Relaxed point defects in LaTiS3 (Pnma)

Each is one defect in a periodic cell, named by the atoms that it adds and removes. Nearby atoms may have rearranged, and its site needn't be the most stable one. Unless it was free, the lattice is the bulk crystal's, which may come from another functional.

One interstitial He atom (HeLa16S48Ti16), relaxed in r2SCAN with the lattice free:
81
Lattice="8.0204 -7.6864 -0.0112 -8.0233 -7.6895 0.014 0.0211 0.0024 -13.3278" pbc="T T T"
S 1.308 -12.516 -13.283
S -6.704 -8.654 -13.193
S 1.336 -8.609 -13.221
S 1.343 -4.798 -13.22
Ti -2.794 -12.628 -12.652
Ti -2.846 -8.745 -12.685
Ti 5.228 -8.44 -12.675
Ti -2.64 -4.779 -12.688
S 3.926 -10.401 -11.919
S -4.177 -10.62 -11.839
S -4.115 -6.887 -11.833
S 3.798 -6.704 -11.773
He 2.985 -12.478 -11.6
La 0.62 -10.569 -11.096
La 0.628 -6.721 -11.063
La 0.654 -2.895 -11.069
La 0.677 -14.402 -11.013
S -1.595 -12.51 -10.499
S -1.582 -8.66 -10.509
S 6.435 -8.606 -10.538
S -1.627 -4.812 -10.496
S -5.627 -8.671 -9.471
S 2.389 -8.658 -9.492
S 2.395 -4.784 -9.468
S 2.377 -12.488 -9.358
La -3.321 -10.557 -8.966
La 4.637 -10.56 -8.928
La -3.383 -6.74 -8.874
La 4.661 -6.736 -8.924
S -0.182 -10.595 -8.152
S -0.235 -2.878 -8.221
S -0.182 -14.444 -8.129
S -0.167 -6.687 -8.109
Ti 1.099 -12.515 -7.276
Ti -6.827 -8.791 -7.321
Ti 1.296 -8.641 -7.332
Ti 1.179 -4.661 -7.339
S -2.707 -12.489 -6.784
S -2.677 -8.682 -6.777
S 5.337 -8.645 -6.781
S -2.689 -4.778 -6.767
S 2.679 -6.692 -6.552
S 2.682 -10.591 -6.534
S -5.34 -6.735 -6.524
S 2.706 -2.886 -6.542
Ti -1.183 -10.711 -5.981
Ti -1.297 -6.733 -5.989
Ti 6.82 -6.588 -5.993
Ti -1.118 -2.869 -6.001
S 0.161 -8.68 -5.218
S 0.188 -4.787 -5.164
S 0.179 -0.933 -5.186
S 0.222 -12.496 -5.078
La -4.654 -8.639 -4.396
La 3.389 -8.636 -4.437
La -4.628 -4.807 -4.377
La 3.331 -4.82 -4.361
S -2.394 -10.588 -3.855
S -2.387 -6.713 -3.829
S 5.623 -6.705 -3.848
S -2.39 -2.894 -3.837
S 1.63 -10.544 -2.839
S -6.391 -6.759 -2.796
S 1.618 -6.732 -2.826
S 1.615 -2.866 -2.833
La -0.639 -12.479 -2.27
La -0.614 -8.645 -2.276
La -0.671 -0.975 -2.319
La -0.613 -4.798 -2.235
S -3.774 -8.678 -1.558
S 4.201 -8.603 -1.516
S 4.19 -4.771 -1.488
S -3.861 -4.844 -1.421
Ti 2.719 -10.542 -0.683
Ti -5.184 -6.905 -0.656
Ti 2.884 -6.699 -0.663
Ti 2.806 -2.755 -0.681
S -1.313 -10.587 -0.114
S -1.323 -6.757 -0.122
S 6.732 -6.711 -0.148
S -1.321 -2.841 -0.132
